Relaxed surfaces of ScCoSi (Pnma)

Miller indices refer to the conventional cell with roughly a = 6.4 Å, b = 3.9 Å, c = 6.9 Å. A slab's termination, or an adsorbate's site, needn't be the most stable one. Unless it was free, the lattice is the bulk crystal's, which may come from another functional.

A (101) slab with N added as an adsorbate (Co16NSc16Si16), relaxed in RPBE with the first 24 atoms held:
49
Lattice="8.0242 0 0 0 9.4743 0 0 0 22.6093" pbc="T T F"
Sc 1.003 3.869 6.282
Sc 5.015 3.869 6.282
Si 1.003 6.703 6.26
Si 5.015 6.703 6.26
Sc 3.009 8.78 6.333
Sc 7.021 8.78 6.333
Co 3.009 2.109 6.952
Co 7.021 2.109 6.952
Si 1.003 1.068 7.142
Si 5.015 1.068 7.142
Co 3.009 6.264 7.253
Co 7.021 6.264 7.253
Co 1.003 8.228 8.029
Co 5.015 8.228 8.029
Si 3.009 4.014 8.153
Si 7.021 4.014 8.153
Co 1.003 2.902 8.759
Co 5.015 2.902 8.759
Sc 1.003 5.689 9.136
Sc 5.015 5.689 9.136
Si 3.009 7.618 9.145
Si 7.021 7.618 9.145
Sc 3.009 1 9.185
Sc 7.021 1 9.185
Sc 1.003 8.476 10.944
Sc 5.015 8.456 10.932
Si 5.015 1.831 10.963
Si 1.003 1.867 11.009
Sc 3.023 3.765 10.967
Sc 7.007 3.765 10.967
Co 3.014 6.55 11.344
Co 7.016 6.55 11.344
Si 5.015 5.447 11.926
Si 1.003 5.506 11.903
Co 3.016 1.187 12.06
Co 7.015 1.187 12.06
Co 5.015 3.199 12.871
Co 1.003 3.351 13
Si 3.005 8.353 12.979
Si 7.026 8.353 12.979
Co 5.015 7.35 13.15
Co 1.003 7.365 13.187
Sc 5.015 0.625 13.824
Sc 1.003 0.661 13.775
N 1.003 5.303 13.816
Si 3.044 2.633 13.864
Si 6.986 2.633 13.864
Sc 3.034 5.475 13.869
Sc 6.996 5.475 13.869
